Relaxed structures from a DFT study of SiH2(NHtBu)2 adsorbed on TiN(111), with a full layer of O in the places of the next N

They can include metastable forms and reference structures, such as a clean host or a free molecule. Learned potentials proposed many of the starting structures, and made any amorphous part.

A slab (C8H22N59O38SiTi76), relaxed in r2SCAN+rVV10 with the first 76 atoms held:
204
Lattice="13.0203 0 0 -6.5102 11.2759 0 0 0 33" pbc="T T F"
O 1.713 0.198 5
O 6.853 0.791 5
O 11.992 1.385 5
O 4.112 1.978 5
O 9.251 2.572 5
O 1.371 3.165 5
O 6.51 3.759 5
O -1.371 4.352 5
O 3.769 4.946 5
O 8.909 5.539 5
O 1.028 6.133 5
O 6.168 6.726 5
O -1.713 7.319 5
O 3.426 7.913 5
O -4.454 8.506 5
O 0.685 9.1 5
O 5.825 9.693 5
O -2.056 10.287 5
O 3.084 10.88 5
Ti 3.426 0.396 5.95
Ti 8.566 0.989 5.95
Ti 0.685 1.583 5.95
Ti 5.825 2.176 5.95
Ti 10.964 2.769 5.95
Ti 3.084 3.363 5.95
Ti 8.223 3.957 5.95
Ti 0.343 4.55 5.95
Ti 5.482 5.143 5.95
Ti -2.398 5.737 5.95
Ti 2.741 6.33 5.95
Ti 7.881 6.924 5.95
Ti 0 7.517 5.95
Ti 5.14 8.111 5.95
Ti -2.741 8.704 5.95
Ti 2.398 9.298 5.95
Ti -5.482 9.891 5.95
Ti -0.343 10.485 5.95
Ti 4.797 11.078 5.95
N 0 0 7.17
N 5.14 0.594 7.17
N 10.279 1.187 7.17
N 2.398 1.78 7.17
N 7.538 2.374 7.17
N -0.343 2.967 7.17
N 4.797 3.561 7.17
N 9.937 4.154 7.17
N 2.056 4.748 7.17
N 7.195 5.341 7.17
N -0.685 5.935 7.17
N 4.454 6.528 7.17
N -3.426 7.122 7.17
N 1.713 7.715 7.17
N 6.853 8.309 7.17
N -1.028 8.902 7.17
N 4.112 9.495 7.17
N -3.769 10.089 7.17
N 1.371 10.682 7.17
Ti 1.713 0.198 8.389
Ti 6.853 0.791 8.389
Ti 11.992 1.385 8.389
Ti 4.112 1.978 8.389
Ti 9.251 2.572 8.389
Ti 1.371 3.165 8.389
Ti 6.51 3.759 8.389
Ti -1.371 4.352 8.389
Ti 3.769 4.946 8.389
Ti 8.909 5.539 8.389
Ti 1.028 6.133 8.389
Ti 6.168 6.726 8.389
Ti -1.713 7.319 8.389
Ti 3.426 7.913 8.389
Ti -4.454 8.506 8.389
Ti 0.685 9.1 8.389
Ti 5.825 9.693 8.389
Ti -2.056 10.287 8.389
Ti 3.084 10.88 8.389
N 3.417 0.399 9.61
N 8.549 0.986 9.598
N 0.686 1.582 9.608
N 5.824 2.177 9.607
N 10.972 2.771 9.612
N 3.079 3.355 9.613
N 8.228 3.955 9.612
N 0.343 4.54 9.61
N 5.478 5.137 9.61
N -2.398 5.734 9.608
N 2.748 6.346 9.598
N 7.88 6.928 9.611
N -0.001 7.51 9.612
N 5.141 8.111 9.605
N -2.729 8.689 9.597
N 2.406 9.299 9.611
N -5.486 9.899 9.61
N -0.347 10.491 9.612
N 4.805 11.085 9.609
Ti 5.109 0.605 10.822
Ti 10.239 1.186 10.783
Ti 7.53 2.372 10.815
Ti 4.783 3.547 10.832
Ti 9.95 4.151 10.833
Ti 2.071 4.785 10.783
Ti 7.193 5.342 10.796
Ti -0.679 5.905 10.82
Ti 4.462 6.535 10.816
Ti -3.42 7.113 10.82
Ti 1.711 7.722 10.817
Ti 6.849 8.325 10.826
Ti -1.02 8.902 10.811
Ti 4.136 9.515 10.816
Ti -3.744 10.052 10.78
Ti 1.369 10.674 10.815
Ti 0.015 0.04 10.873
Ti 2.357 1.775 10.875
Ti -0.315 2.932 10.875
N 1.748 0.153 12.01
N 11.942 1.38 12.015
N 1.392 3.211 12.018
N -4.442 8.507 12.048
N 5.825 9.689 12.047
N 6.845 0.791 12.059
N 4.116 1.975 12.056
N 9.248 2.56 12.055
N 6.508 3.759 12.061
N -1.373 4.355 12.057
N 3.763 4.953 12.054
N 8.91 5.534 12.06
N 1.039 6.132 12.054
N 6.169 6.723 12.057
N -1.709 7.311 12.06
N 3.428 7.919 12.058
N 0.686 9.1 12.062
N -2.058 10.275 12.052
N 3.076 10.886 12.052
Ti 3.394 0.391 13.213
Ti 10.991 2.738 13.216
Ti 3.048 3.351 13.21
Ti 0.362 4.52 13.212
Ti -5.463 9.913 13.199
Ti 4.811 11.106 13.2
Ti 8.606 0.999 13.334
Ti 5.794 2.167 13.341
Ti 8.232 3.96 13.295
Ti 5.483 5.133 13.304
Ti -2.377 5.712 13.345
Ti 2.733 6.291 13.332
Ti 7.875 6.92 13.277
Ti -0.003 7.51 13.294
Ti 5.15 8.132 13.309
Ti -2.762 8.729 13.33
Ti 2.417 9.29 13.307
Ti -0.337 10.488 13.299
O 5.141 0.587 14.225
O 10.284 1.185 14.24
O 7.53 2.365 14.226
O 4.799 3.561 14.226
O 9.935 4.155 14.226
O 2.055 4.745 14.241
O 7.192 5.342 14.234
O -0.684 5.935 14.229
O 4.455 6.533 14.227
O -3.42 7.121 14.227
O 1.719 7.712 14.227
O 6.85 8.313 14.232
O -1.033 8.9 14.227
O 4.119 9.495 14.228
O -3.775 10.091 14.242
O 1.374 10.685 14.226
O 2.41 1.771 14.383
O -0.352 2.975 14.396
O 6.512 11.255 14.36
Ti 0.684 1.57 14.875
H 6.299 9.335 16.07
H 1.459 3.773 16.223
H -4.335 8.45 16.286
H 11.242 0.352 16.497
H 6.591 7.034 16.571
H -0.952 3.366 16.89
N 0.671 1.196 16.963
H 2.766 2.893 17.038
N 6.387 9.657 17.029
H 1.557 0.689 17.063
C 1.801 3.383 17.186
C -4.388 8.7 17.345
Si 5.862 11.222 17.348
H -3.929 9.684 17.483
C 6.573 7.31 17.627
C 0.783 2.448 17.829
H 1.958 4.254 17.825
C 7.18 8.699 17.829
C -0.586 3.117 17.888
H -3.793 7.968 17.897
H 5.536 7.294 17.967
H 7.139 6.559 18.181
H -1.326 2.487 18.386
H -0.507 4.046 18.454
H 12.065 0.141 18.778
H 2.246 1.559 19.163
C 1.27 2.049 19.22
C 7.127 9.08 19.303
H -5.45 10.065 19.48
H 0.571 1.382 19.723
H 6.101 9.092 19.674
H 1.385 2.944 19.834
H 7.697 8.356 19.886

A slab (C8H22N59O38SiTi76), relaxed in r2SCAN+rVV10 with the first 76 atoms held:
204
Lattice="13.0203 0 0 -6.5102 11.2759 0 0 0 33" pbc="T T F"
O 1.713 0.198 5
O 6.853 0.791 5
O 11.992 1.385 5
O 4.112 1.978 5
O 9.251 2.572 5
O 1.371 3.165 5
O 6.51 3.759 5
O -1.371 4.352 5
O 3.769 4.946 5
O 8.909 5.539 5
O 1.028 6.133 5
O 6.168 6.726 5
O -1.713 7.319 5
O 3.426 7.913 5
O -4.454 8.506 5
O 0.685 9.1 5
O 5.825 9.693 5
O -2.056 10.287 5
O 3.084 10.88 5
Ti 3.426 0.396 5.95
Ti 8.566 0.989 5.95
Ti 0.685 1.583 5.95
Ti 5.825 2.176 5.95
Ti 10.964 2.769 5.95
Ti 3.084 3.363 5.95
Ti 8.223 3.957 5.95
Ti 0.343 4.55 5.95
Ti 5.482 5.143 5.95
Ti -2.398 5.737 5.95
Ti 2.741 6.33 5.95
Ti 7.881 6.924 5.95
Ti 0 7.517 5.95
Ti 5.14 8.111 5.95
Ti -2.741 8.704 5.95
Ti 2.398 9.298 5.95
Ti -5.482 9.891 5.95
Ti -0.343 10.485 5.95
Ti 4.797 11.078 5.95
N 0 0 7.17
N 5.14 0.594 7.17
N 10.279 1.187 7.17
N 2.398 1.78 7.17
N 7.538 2.374 7.17
N -0.343 2.967 7.17
N 4.797 3.561 7.17
N 9.937 4.154 7.17
N 2.056 4.748 7.17
N 7.195 5.341 7.17
N -0.685 5.935 7.17
N 4.454 6.528 7.17
N -3.426 7.122 7.17
N 1.713 7.715 7.17
N 6.853 8.309 7.17
N -1.028 8.902 7.17
N 4.112 9.495 7.17
N -3.769 10.089 7.17
N 1.371 10.682 7.17
Ti 1.713 0.198 8.389
Ti 6.853 0.791 8.389
Ti 11.992 1.385 8.389
Ti 4.112 1.978 8.389
Ti 9.251 2.572 8.389
Ti 1.371 3.165 8.389
Ti 6.51 3.759 8.389
Ti -1.371 4.352 8.389
Ti 3.769 4.946 8.389
Ti 8.909 5.539 8.389
Ti 1.028 6.133 8.389
Ti 6.168 6.726 8.389
Ti -1.713 7.319 8.389
Ti 3.426 7.913 8.389
Ti -4.454 8.506 8.389
Ti 0.685 9.1 8.389
Ti 5.825 9.693 8.389
Ti -2.056 10.287 8.389
Ti 3.084 10.88 8.389
N 3.432 0.393 9.612
N 8.567 0.979 9.608
N 0.683 1.578 9.611
N 5.826 2.173 9.609
N 10.971 2.788 9.597
N 3.082 3.369 9.613
N 8.222 3.95 9.612
N 0.345 4.551 9.608
N 5.494 5.128 9.598
N -2.39 5.739 9.613
N 2.737 6.337 9.612
N 7.876 6.928 9.613
N 0.008 7.523 9.611
N 5.13 8.114 9.609
N -2.759 8.7 9.599
N 2.398 9.296 9.606
N -5.484 9.891 9.606
N -0.335 10.483 9.611
N 4.793 11.069 9.61
Ti 5.155 0.586 10.832
Ti 10.298 1.225 10.776
Ti 2.401 1.78 10.794
Ti 7.549 2.343 10.822
Ti -0.338 2.973 10.818
Ti 4.806 3.551 10.818
Ti 9.934 4.162 10.816
Ti 2.054 4.768 10.834
Ti 7.202 5.341 10.819
Ti -0.66 5.955 10.827
Ti 4.481 6.491 10.78
Ti -3.431 7.113 10.816
Ti 6.821 8.318 10.822
Ti -1.072 8.899 10.781
Ti -3.781 10.084 10.815
Ti 6.497 11.263 10.83
Ti 1.73 7.755 10.875
Ti 4.067 9.487 10.869
Ti 1.398 10.646 10.872
N 11.989 1.392 12.049
N 3.46 7.865 12.005
N 0.624 9.091 12.006
N 5.833 9.691 12.05
N 3.108 10.932 12
N 1.713 0.197 12.06
N 6.852 0.789 12.054
N 4.111 1.975 12.06
N 9.261 2.568 12.054
N 1.373 3.163 12.058
N 6.513 3.751 12.061
N -1.366 4.358 12.062
N 3.78 4.951 12.056
N 8.911 5.537 12.066
N 1.028 6.132 12.058
N 6.163 6.715 12.054
N -1.718 7.327 12.059
N -4.463 8.505 12.061
N -2.058 10.273 12.057
Ti 8.583 0.938 13.208
Ti 2.747 6.381 13.214
Ti 0.037 7.552 13.223
Ti 5.109 8.104 13.198
Ti -0.296 10.452 13.227
Ti 4.765 11.073 13.187
Ti 3.443 0.396 13.297
Ti 0.685 1.573 13.298
Ti 5.849 2.154 13.324
Ti 10.954 2.733 13.313
Ti 3.08 3.361 13.294
Ti 8.216 3.95 13.298
Ti 0.351 4.575 13.331
Ti 5.453 5.171 13.332
Ti -2.388 5.729 13.307
Ti 7.885 6.929 13.297
Ti -2.689 8.71 13.335
Ti -5.508 9.881 13.347
O 5.143 0.589 14.223
O 2.398 1.777 14.229
O 7.547 2.366 14.227
O -0.343 2.969 14.227
O 4.803 3.558 14.23
O 9.938 4.144 14.235
O 2.058 4.742 14.212
O 7.189 5.338 14.231
O -0.682 5.936 14.231
O -3.425 7.126 14.23
O 6.846 8.309 14.232
O -3.777 10.081 14.226
O 6.507 11.271 14.226
O 10.281 1.165 14.258
O 4.45 6.544 14.267
O -1.017 8.902 14.254
O 4.079 9.497 14.342
O 1.375 10.654 14.348
O 1.718 7.746 14.373
Ti 2.433 9.307 15.031
H 10.017 0.197 15.984
H 7.17 0.879 16.11
H 1.953 5.967 16.103
H 9.208 2.276 16.314
H 3.997 7.563 16.274
H 5.498 9.754 16.612
H 0.635 7.986 16.711
N 3.077 10.886 16.709
N 3.372 8.195 16.782
H 3.403 5.509 17.001
C 7.288 0.523 17.129
C 2.409 5.956 17.088
H 0.355 10.794 17.192
Si 4.204 9.675 17.309
C 9.306 1.968 17.355
C 8.75 0.561 17.567
H 10.361 2.02 17.636
H 1.804 5.314 17.731
C 2.48 7.354 17.683
C 1.088 7.978 17.709
H 6.701 1.174 17.781
H 8.752 2.681 17.968
H 1.108 8.994 18.105
H 0.426 7.391 18.348
H 4.383 9.72 18.768
C 8.848 0.209 19.048
H 4.082 6.916 19.084
C 3.047 7.268 19.1
H 2.022 10.461 19.261
H 9.859 0.344 19.434
H 8.186 0.874 19.603
H 3.015 8.224 19.623
H 2.457 6.554 19.677

A slab (C8H22N59O38SiTi76), relaxed in r2SCAN+rVV10 with the first 76 atoms held:
204
Lattice="13.0203 0 0 -6.5102 11.2759 0 0 0 33" pbc="T T F"
O 1.713 0.198 5
O 6.853 0.791 5
O 11.992 1.385 5
O 4.112 1.978 5
O 9.251 2.572 5
O 1.371 3.165 5
O 6.51 3.759 5
O -1.371 4.352 5
O 3.769 4.946 5
O 8.909 5.539 5
O 1.028 6.133 5
O 6.168 6.726 5
O -1.713 7.319 5
O 3.426 7.913 5
O -4.454 8.506 5
O 0.685 9.1 5
O 5.825 9.693 5
O -2.056 10.287 5
O 3.084 10.88 5
Ti 3.426 0.396 5.95
Ti 8.566 0.989 5.95
Ti 0.685 1.583 5.95
Ti 5.825 2.176 5.95
Ti 10.964 2.769 5.95
Ti 3.084 3.363 5.95
Ti 8.223 3.957 5.95
Ti 0.343 4.55 5.95
Ti 5.482 5.143 5.95
Ti -2.398 5.737 5.95
Ti 2.741 6.33 5.95
Ti 7.881 6.924 5.95
Ti 0 7.517 5.95
Ti 5.14 8.111 5.95
Ti -2.741 8.704 5.95
Ti 2.398 9.298 5.95
Ti -5.482 9.891 5.95
Ti -0.343 10.485 5.95
Ti 4.797 11.078 5.95
N 0 0 7.17
N 5.14 0.594 7.17
N 10.279 1.187 7.17
N 2.398 1.78 7.17
N 7.538 2.374 7.17
N -0.343 2.967 7.17
N 4.797 3.561 7.17
N 9.937 4.154 7.17
N 2.056 4.748 7.17
N 7.195 5.341 7.17
N -0.685 5.935 7.17
N 4.454 6.528 7.17
N -3.426 7.122 7.17
N 1.713 7.715 7.17
N 6.853 8.309 7.17
N -1.028 8.902 7.17
N 4.112 9.495 7.17
N -3.769 10.089 7.17
N 1.371 10.682 7.17
Ti 1.713 0.198 8.389
Ti 6.853 0.791 8.389
Ti 11.992 1.385 8.389
Ti 4.112 1.978 8.389
Ti 9.251 2.572 8.389
Ti 1.371 3.165 8.389
Ti 6.51 3.759 8.389
Ti -1.371 4.352 8.389
Ti 3.769 4.946 8.389
Ti 8.909 5.539 8.389
Ti 1.028 6.133 8.389
Ti 6.168 6.726 8.389
Ti -1.713 7.319 8.389
Ti 3.426 7.913 8.389
Ti -4.454 8.506 8.389
Ti 0.685 9.1 8.389
Ti 5.825 9.693 8.389
Ti -2.056 10.287 8.389
Ti 3.084 10.88 8.389
N 3.426 0.394 9.607
N 8.566 0.988 9.606
N 0.687 1.583 9.607
N 5.825 2.175 9.607
N 10.965 2.769 9.607
N 3.083 3.362 9.607
N 8.224 3.956 9.605
N 0.344 4.549 9.607
N 5.482 5.143 9.606
N -2.398 5.737 9.606
N 2.741 6.33 9.607
N 7.882 6.923 9.606
N 0 7.516 9.608
N 5.14 8.11 9.606
N -2.74 8.704 9.607
N 2.399 9.297 9.607
N -5.482 9.891 9.607
N -0.343 10.484 9.607
N 4.798 11.076 9.606
Ti -0.001 0.002 10.814
Ti 5.139 0.593 10.813
Ti 10.28 1.184 10.809
Ti 2.401 1.779 10.815
Ti 7.54 2.374 10.812
Ti -0.343 2.966 10.813
Ti 4.796 3.559 10.813
Ti 9.937 4.155 10.811
Ti 2.058 4.748 10.815
Ti 7.196 5.338 10.809
Ti -0.686 5.931 10.816
Ti 4.454 6.528 10.814
Ti -3.426 7.121 10.815
Ti 1.712 7.714 10.813
Ti 6.853 8.307 10.814
Ti -1.026 8.901 10.814
Ti 4.114 9.493 10.812
Ti -3.769 10.086 10.814
Ti 1.37 10.682 10.816
N 1.714 0.196 12.057
N 6.854 0.788 12.056
N 11.996 1.381 12.052
N 4.113 1.977 12.057
N 9.251 2.569 12.051
N 1.371 3.163 12.057
N 6.512 3.756 12.051
N -1.369 4.353 12.055
N 3.768 4.942 12.055
N 8.911 5.536 12.055
N 1.029 6.13 12.057
N 6.168 6.727 12.052
N -1.713 7.317 12.057
N 3.427 7.911 12.056
N -4.453 8.506 12.056
N 0.685 9.098 12.057
N 5.826 9.69 12.056
N -2.055 10.284 12.057
N 3.084 10.88 12.055
Ti 3.431 0.392 13.301
Ti 8.569 0.985 13.306
Ti 0.689 1.579 13.304
Ti 5.827 2.17 13.29
Ti 10.971 2.767 13.272
Ti 3.094 3.359 13.3
Ti 8.228 3.96 13.297
Ti 0.348 4.544 13.303
Ti 5.483 5.14 13.278
Ti -2.395 5.73 13.302
Ti 2.745 6.325 13.299
Ti 7.882 6.923 13.286
Ti 0.005 7.512 13.297
Ti 5.142 8.108 13.306
Ti -2.739 8.698 13.303
Ti 2.403 9.29 13.295
Ti -5.479 9.887 13.297
Ti -0.339 10.479 13.303
Ti 4.8 11.076 13.29
O 13.018 -0.001 14.226
O 5.139 0.59 14.221
O 10.277 1.187 14.222
O 2.398 1.777 14.226
O 7.547 2.378 14.218
O -0.342 2.964 14.224
O 4.807 3.561 14.232
O 9.934 4.146 14.23
O 2.057 4.745 14.227
O 7.192 5.336 14.218
O -0.685 5.93 14.226
O 4.457 6.526 14.224
O -3.427 7.117 14.224
O 1.714 7.713 14.226
O 6.851 8.304 14.227
O -1.028 8.899 14.225
O 4.113 9.494 14.225
O -3.769 10.086 14.225
O 1.374 10.682 14.225
H 11.645 1.44 16.318
H 8.481 5.732 16.304
H 6.33 3.827 16.366
H 9.566 2.538 16.463
H 5.986 6.136 16.543
H 3.429 10.861 16.523
H 6.733 1.255 16.55
N 6.895 3.696 17.193
N 9.211 2.081 17.292
C 11.589 1.604 17.396
C 8.535 5.548 17.377
Si 7.5 2.121 17.488
H -1.225 2.658 17.597
H 9.356 4.854 17.567
C 6.075 5.938 17.614
C 3.417 11.018 17.603
H 12.37 1.005 17.868
C 10.214 1.213 17.931
C 7.212 4.955 17.884
H 8.753 6.495 17.877
H 5.124 5.536 17.971
H 2.433 10.724 17.978
H 6.261 6.89 18.114
H 4.163 10.36 18.057
H 7.238 1.633 18.864
C 10.192 1.42 19.449
C 7.326 4.687 19.384
H 8.134 3.982 19.596
H 10.41 2.462 19.69
H 6.396 4.272 19.775
H 10.945 0.788 19.925
H 9.22 1.164 19.87
H 7.548 5.615 19.915

A slab (C8H22N59O38SiTi76), relaxed in r2SCAN+rVV10 with the first 76 atoms held:
204
Lattice="13.0203 0 0 -6.5102 11.2759 0 0 0 33" pbc="T T F"
O 1.713 0.198 5
O 6.853 0.791 5
O 11.992 1.385 5
O 4.112 1.978 5
O 9.251 2.572 5
O 1.371 3.165 5
O 6.51 3.759 5
O -1.371 4.352 5
O 3.769 4.946 5
O 8.909 5.539 5
O 1.028 6.133 5
O 6.168 6.726 5
O -1.713 7.319 5
O 3.426 7.913 5
O -4.454 8.506 5
O 0.685 9.1 5
O 5.825 9.693 5
O -2.056 10.287 5
O 3.084 10.88 5
Ti 3.426 0.396 5.95
Ti 8.566 0.989 5.95
Ti 0.685 1.583 5.95
Ti 5.825 2.176 5.95
Ti 10.964 2.769 5.95
Ti 3.084 3.363 5.95
Ti 8.223 3.957 5.95
Ti 0.343 4.55 5.95
Ti 5.482 5.143 5.95
Ti -2.398 5.737 5.95
Ti 2.741 6.33 5.95
Ti 7.881 6.924 5.95
Ti 0 7.517 5.95
Ti 5.14 8.111 5.95
Ti -2.741 8.704 5.95
Ti 2.398 9.298 5.95
Ti -5.482 9.891 5.95
Ti -0.343 10.485 5.95
Ti 4.797 11.078 5.95
N 0 0 7.17
N 5.14 0.594 7.17
N 10.279 1.187 7.17
N 2.398 1.78 7.17
N 7.538 2.374 7.17
N -0.343 2.967 7.17
N 4.797 3.561 7.17
N 9.937 4.154 7.17
N 2.056 4.748 7.17
N 7.195 5.341 7.17
N -0.685 5.935 7.17
N 4.454 6.528 7.17
N -3.426 7.122 7.17
N 1.713 7.715 7.17
N 6.853 8.309 7.17
N -1.028 8.902 7.17
N 4.112 9.495 7.17
N -3.769 10.089 7.17
N 1.371 10.682 7.17
Ti 1.713 0.198 8.389
Ti 6.853 0.791 8.389
Ti 11.992 1.385 8.389
Ti 4.112 1.978 8.389
Ti 9.251 2.572 8.389
Ti 1.371 3.165 8.389
Ti 6.51 3.759 8.389
Ti -1.371 4.352 8.389
Ti 3.769 4.946 8.389
Ti 8.909 5.539 8.389
Ti 1.028 6.133 8.389
Ti 6.168 6.726 8.389
Ti -1.713 7.319 8.389
Ti 3.426 7.913 8.389
Ti -4.454 8.506 8.389
Ti 0.685 9.1 8.389
Ti 5.825 9.693 8.389
Ti -2.056 10.287 8.389
Ti 3.084 10.88 8.389
N 3.427 0.394 9.603
N 8.567 0.99 9.609
N 0.687 1.582 9.609
N 5.827 2.176 9.606
N 10.969 2.768 9.612
N 3.083 3.363 9.607
N 8.225 3.955 9.604
N 0.345 4.551 9.608
N 5.48 5.142 9.608
N -2.399 5.736 9.609
N 2.739 6.332 9.606
N 7.881 6.922 9.608
N 0 7.517 9.612
N 5.137 8.108 9.61
N -2.741 8.704 9.608
N 2.396 9.301 9.613
N -5.485 9.887 9.61
N -0.344 10.486 9.608
N 4.798 11.078 9.61
Ti 0.002 0.001 10.823
Ti 5.135 0.604 10.824
Ti 10.278 1.184 10.82
Ti 2.409 1.779 10.824
Ti 7.534 2.379 10.825
Ti -0.335 2.968 10.827
Ti 4.797 3.555 10.814
Ti 9.938 4.151 10.813
Ti 2.064 4.75 10.824
Ti 7.19 5.331 10.82
Ti -0.688 5.93 10.817
Ti 4.448 6.519 10.826
Ti -3.425 7.123 10.816
Ti 1.714 7.715 10.817
Ti 6.848 8.301 10.824
Ti -1.028 8.905 10.823
Ti 4.114 9.496 10.817
Ti -3.77 10.09 10.817
Ti 1.365 10.686 10.829
N 1.357 3.163 12.05
N 1.706 0.196 12.055
N 6.862 0.779 12.053
N 11.989 1.381 12.063
N 4.115 1.982 12.052
N 9.252 2.567 12.06
N 6.507 3.757 12.053
N -1.37 4.352 12.063
N 3.771 4.946 12.057
N 8.911 5.539 12.053
N 1.03 6.129 12.063
N 6.173 6.736 12.051
N -1.713 7.317 12.059
N 3.427 7.91 12.064
N -4.451 8.505 12.06
N 0.687 9.095 12.063
N 5.823 9.692 12.064
N -2.049 10.279 12.055
N 3.087 10.878 12.065
Ti 3.425 0.376 13.233
Ti 5.865 2.125 13.207
Ti 3.028 3.358 13.195
Ti 5.514 5.197 13.217
Ti 8.575 0.988 13.308
Ti 0.683 1.568 13.296
Ti 10.97 2.768 13.295
Ti 8.232 3.951 13.277
Ti 0.345 4.55 13.313
Ti -2.391 5.728 13.296
Ti 2.745 6.325 13.315
Ti 7.89 6.919 13.3
Ti 0.003 7.519 13.294
Ti 5.14 8.11 13.308
Ti -2.742 8.701 13.302
Ti 2.398 9.295 13.298
Ti -5.474 9.885 13.296
Ti -0.345 10.479 13.304
Ti 4.799 11.073 13.306
O 10.28 1.186 14.242
O -0.336 2.966 14.24
O 9.929 4.154 14.239
O 2.063 4.741 14.246
O 7.197 5.334 14.218
O -0.686 5.932 14.237
O 4.455 6.515 14.247
O -3.427 7.118 14.238
O 1.715 7.708 14.238
O 6.854 8.3 14.239
O -1.032 8.901 14.242
O 4.112 9.492 14.24
O -3.766 10.09 14.239
O 1.366 10.685 14.24
O -6.507 11.273 14.244
O 5.136 0.598 14.266
O 2.399 1.783 14.26
O 7.534 2.38 14.256
O 4.798 3.558 14.467
H 3.2 1.952 15.753
H 4.637 1.279 15.963
Si 4.808 3.625 16.125
H 7.053 3.225 16.173
N 4.015 1.977 16.411
H 8.557 5.279 16.522
H 7.139 6.323 16.635
H 3.867 4.613 16.656
H 1.921 0.33 16.763
N 6.357 3.69 16.753
H -3.083 10.695 16.892
C 7.79 5.655 17.201
C 2.782 0.134 17.407
C 3.533 1.421 17.737
H 1.782 2.702 17.695
C 6.989 4.506 17.817
H 8.683 3.161 17.93
H 8.283 6.23 17.988
H 5.422 0.433 18.123
H 5.266 5.772 18.214
H -4.087 10.948 18.327
C 2.599 2.441 18.373
C 4.742 1.133 18.613
H 3.124 3.357 18.649
C 7.934 3.592 18.599
C 5.919 5.075 18.742
H 5.295 2.043 18.84
H 7.392 2.774 19.076
H 5.308 4.284 19.185
H 2.166 2.015 19.278
H 8.458 4.158 19.371
H 4.411 0.684 19.55
H 6.397 5.621 19.556
